Relaxed surfaces of BaZn2O3 (Immm)

Miller indices refer to the conventional cell with roughly a = 3.5 Å, b = 4.3 Å, c = 10.4 Å. A slab's termination, or an adsorbate's site, needn't be the most stable one. Unless it was free, the lattice is the bulk crystal's, which may come from another functional.

A (011) slab (8 Ba, 24 O and 16 Zn atoms), relaxed in PBEsol:
48
Lattice="5.9082 0 0 -2.0664 6.6757 0 0 0 31.7104" pbc="T T F"
Ba 3.673 6.64 8.203
O 3.247 0.924 8.696
O 2.234 4.406 8.806
Zn 2.1 2.474 9.179
Zn 0.906 5.74 9.294
O 0.318 1.777 9.851
O -0.865 5.39 9.91
Zn 4.431 1.428 10.595
Zn 3.389 4.649 10.613
O 2.006 6.133 11.047
O 3.005 2.735 11.05
Ba 1.556 0.49 11.907
Ba 0.51 3.804 11.864
O 5.01 1.571 12.723
O 3.971 4.867 12.719
Zn 3.572 2.934 13.14
Zn 2.54 6.272 13.096
O 1.824 2.422 13.864
O 0.805 5.71 13.858
Zn 0.092 1.86 14.617
Zn -0.939 5.193 14.614
O 4.568 3.247 15.028
O 3.542 6.579 14.999
Ba 2.098 4.313 15.847
Ba 3.135 0.965 15.863
O 0.664 2.031 16.682
O -0.375 5.374 16.712
Zn 0.263 0.085 17.097
Zn -0.767 3.417 17.093
O 3.409 2.856 17.846
O 2.362 6.243 17.853
Zn 1.66 2.344 18.57
Zn 0.626 5.681 18.614
O 1.262 0.411 18.991
O 0.223 3.707 18.987
Ba 4.722 1.473 19.847
Ba 3.677 4.788 19.804
O 2.228 2.542 20.66
O 1.161 5.821 20.663
Zn 1.844 0.628 21.097
Zn 0.801 3.85 21.115
O -1.877 6.563 21.801
O -0.993 3.501 21.86
Zn 2.26 6.213 22.416
Zn 3.132 2.803 22.532
O 2.999 0.872 22.904
O 1.985 4.353 23.014
Ba -0.506 5.313 23.507

A (011) slab (4 Ba, 12 O and 8 Zn atoms), relaxed in PBEsol with the first 10 atoms held:
24
Lattice="3.4941 0 0 1.7471 5.644 0 0 0 30.8656" pbc="T T F"
O 3.494 5.235 12.722
Zn 1.747 4.279 13.116
O 1.747 2.46 13.866
Zn 1.747 0.641 14.616
O 1.747 5.329 15.01
Ba 3.494 3.28 15.855
O 1.747 1.23 16.7
Zn 3.494 0.275 17.094
O 1.747 4.1 17.844
Zn 1.747 2.28 18.594
Ba 1.747 5.522 8.057
O 3.494 3.618 8.721
Zn 1.747 2.679 9.222
O 1.747 0.769 9.683
Zn 3.494 4.642 10.706
O 1.747 3.642 11.04
Ba 3.495 1.656 12.052
O 3.494 1.352 18.801
Ba 3.492 4.985 19.904
O 1.746 2.811 20.642
Zn 3.493 2.035 21.43
O 3.493 0.167 21.61
Zn 1.746 4.161 22.561
O 3.493 3.488 22.797

A (110) slab (5 Ba, 15 O and 10 Zn atoms), relaxed in PBEsol with the first 8 atoms held:
30
Lattice="5.5425 0 0 -2.7712 5.218 0 0 0 29.3616" pbc="T T F"
O 2.238 2.217 13.325
O -0.533 3.001 13.325
Ba 1.137 0 14.681
O 3.908 0 14.681
Zn 3.908 1.968 14.681
Zn 1.137 3.25 14.681
O 0.036 2.217 16.037
O 2.807 3.001 16.037
O 3.901 3.014 8.165
Ba -2.706 5.139 9.016
Zn 2.904 1.905 9.322
Zn -0.182 3.31 9.339
O 2.662 0.041 9.395
O 1.466 2.899 10.316
O 4.354 2.138 10.797
Zn 0.553 1.923 11.907
O -2.254 5.171 11.907
Ba 0.6 5.184 11.948
Zn 3.39 3.256 12.06
Zn 1.655 1.962 17.302
Ba 4.446 0.034 17.413
O 1.757 0.047 17.455
Zn -1.05 3.295 17.455
O 0.691 3.08 18.564
O 3.579 2.319 19.046
Zn -0.316 1.908 20.023
Zn 2.141 3.313 20.039
O 2.383 5.177 19.967
Ba 2.209 0.079 20.346
O 1.144 2.204 21.196

A (010) slab (5 Ba, 15 O and 10 Zn atoms), relaxed in PBEsol:
30
Lattice="3.4941 0 0 0 10.436 0 0 0 24.4047" pbc="T T F"
O 1.747 2.221 7.84
O 1.747 8.215 7.84
Zn 0 3.316 7.934
Zn 0 7.12 7.934
Ba 0 0 8.007
O 0 5.218 8.099
O 1.747 0 9.961
Zn 1.747 1.992 10.023
Ba 1.747 5.218 10.039
Zn 1.747 8.444 10.023
O 0 2.95 10.068
O 0 7.486 10.068
Ba 0 0 12.202
O 1.747 2.166 12.202
Zn 0 3.248 12.202
O 0 5.218 12.202
Zn 0 7.188 12.202
O 1.747 8.27 12.202
O 0 2.95 14.337
O 0 7.486 14.337
O 1.747 0 14.444
Zn 1.747 1.992 14.382
Ba 1.747 5.218 14.366
Zn 1.747 8.444 14.382
O 0 5.218 16.306
Ba 0 0 16.398
Zn 0 3.316 16.471
Zn 0 7.12 16.471
O 1.747 2.221 16.564
O 1.747 8.215 16.564

A (112) slab (5 Ba, 15 O and 10 Zn atoms), relaxed in PBEsol:
30
Lattice="5.5425 0 0 -0.5685 5.8808 0 0 0 27.2414" pbc="T T F"
Zn -0.127 2.796 8.406
O 4.357 1.281 8.646
O -0.105 4.624 8.679
Ba 2.764 4.74 8.746
O 1.533 2.144 9.149
Zn 0.508 0.471 9.67
Zn 3.221 1.691 10.215
O 2.25 0.052 10.931
O 3.396 3.407 11.168
Ba 0.623 3.407 11.343
O 5.051 0.757 11.436
Zn 3.353 5.143 12.087
Zn 1.137 0.375 12.667
O 5.028 4.715 13.526
O 1.137 2.128 13.621
Ba 3.908 2.128 13.621
O 2.22 5.422 13.715
Zn 1.137 3.881 14.574
Zn 3.895 4.994 15.154
O 2.765 3.499 15.806
Ba 1.651 0.849 15.899
O 4.421 0.849 16.074
O 0.024 4.204 16.31
Zn 4.595 2.565 17.027
Zn 1.766 3.785 17.572
O 0.741 2.112 18.093
Ba 4.484 5.397 18.496
O 3.46 2.975 18.596
O 1.811 5.513 18.562
Zn 2.401 1.46 18.836
